Relaxed structures: Fd-3m MgAl2O4(100) on I4/mmm Ba2ZrO4(001)

1 cell of MgAl2O4(100) on 2 of Ba2ZrO4(001), with [01-1] along [1-10]; the film is strained by +3.7% and +3.7% in the plane and −4.2% along its normal. The learned potential PET-MAD placed the film on the substrate, for up to three pairs of terminations. DFT then relaxed up to 6 Å on each side of the interface, with the rest of the substrate held and the rest of the film rigid, and the same atoms of each slab alone.

The strained slab of Fd-3m MgAl2O4(100) alone (18 Al, 9 Mg and 36 O atoms), relaxed in r2SCAN+rVV10:
63
Lattice="4.1816 4.1816 0 -4.1816 4.1816 0 0 0 32" pbc="T T F"
O -2.262 3.938 6.88
O -1.077 6.976 7.414
Al 0.46 7.688 7.505
Mg -1.089 4.946 7.951
Al 2.348 3.588 9.115
O 2.569 5.486 9.101
O 0.357 3.537 9.162
O 0.272 8.07 9.241
Al 0.177 1.605 9.421
O -2.099 5.853 9.379
Mg 1.447 6.744 10.19
O 2.202 3.543 11.065
Al 0.27 3.741 11.146
O 0.344 1.8 11.21
O -1.671 3.838 11.24
O 0.141 5.66 11.209
Al -1.833 5.786 11.189
Mg 3.371 4.708 12.149
O -1.678 5.657 13.05
Al -1.815 3.707 13.105
O 0.138 3.85 13.05
Al 0.275 5.798 13.105
O 2.23 5.941 13.161
O 0.413 7.747 13.16
Mg 1.321 2.662 14.07
O -1.957 3.571 14.981
Al 2.366 5.798 15.036
O 0.417 5.936 14.981
Al 0.275 7.889 15.036
O 0.134 1.479 15.091
O 2.508 3.845 15.09
Mg -0.77 4.753 16.003
O 2.504 5.657 16.911
O 0.138 8.031 16.912
Al 0.275 1.617 16.967
O 0.413 3.566 17.021
Al 2.366 3.707 16.966
O -1.952 5.941 17.022
Mg 1.321 6.843 17.931
O 0.417 1.754 18.842
O 2.224 3.571 18.842
Al 0.275 3.707 18.897
Al -1.815 5.798 18.897
O -1.674 3.845 18.951
O 0.134 5.661 18.952
Mg 3.368 4.792 19.851
O 0.137 3.842 20.789
O -1.686 5.652 20.759
Al 0.265 5.817 20.809
O 0.464 7.825 20.788
Al -1.78 3.712 20.854
O 2.205 5.962 20.932
Mg 1.221 2.537 21.8
O 0.334 6.083 22.619
Al 0.265 7.989 22.579
O -1.985 3.624 22.844
O 2.549 3.709 22.755
O -0.034 1.417 22.896
Al 2.246 5.808 22.882
Mg -0.593 5.057 24.022
Al 2.142 3.498 24.483
O 1.411 5.027 24.59
O -1.603 6.219 25.109
